Relaxed surfaces of InTeS (P21/c)

Miller indices refer to the conventional cell with roughly a = 7.3 Å, b = 5.7 Å, c = 8.4 Å, beta = 91.0°. A slab's termination, or an adsorbate's site, needn't be the most stable one. Unless it was free, the lattice is the bulk crystal's, which may come from another functional.

A (110) slab (16 In, 16 S and 16 Te atoms), relaxed in RPBE with the first 24 atoms held:
48
Lattice="9.4825 0 0 -0.4347 16.8672 0 0 0 22.0306" pbc="T T F"
In 8.957 7.362 8.876
In 8.74 15.796 8.876
In 0.072 3.158 9.484
In -0.145 11.591 9.484
Te 3.465 0.945 9.576
Te 3.247 9.379 9.576
S 8.209 1.016 10.041
S 7.992 9.45 10.041
S 8.169 5.235 10.126
S 7.952 13.668 10.126
Te 3.882 5.176 10.23
Te 3.665 13.609 10.23
Te 5.383 3.258 11.801
Te 5.166 11.692 11.801
S 1.096 3.199 11.905
S 0.879 11.632 11.905
S 1.056 7.417 11.99
S 0.839 15.851 11.99
In 9.193 5.276 12.547
Te 5.801 7.488 12.454
In 8.976 13.709 12.547
Te 5.583 15.922 12.454
In 0.308 1.072 13.154
In 0.09 9.505 13.154
Te 0.831 12.433 6.987
S 6.34 11.54 7.077
S 6.816 3.147 7.177
S 6.81 7.291 7.347
S 6.567 15.743 7.358
Te 1.949 2.28 7.598
Te 2.038 7.504 7.756
Te 1.705 14.985 7.756
In 5.956 5.107 8.402
In 5.856 9.515 8.447
In 5.775 13.535 8.402
In 6.115 1.107 8.481
In 3.15 7.326 13.549
In 3.309 3.326 13.628
In 3.055 11.766 13.629
In 2.975 15.786 13.583
Te 7.227 0.929 14.274
Te 7.126 10.316 14.274
Te 7.317 6.153 14.433
S 2.455 1.143 14.684
S 2.264 9.558 14.672
S 2.449 5.287 14.853
Te 7.999 12.868 15.044
S 2.49 13.761 14.954
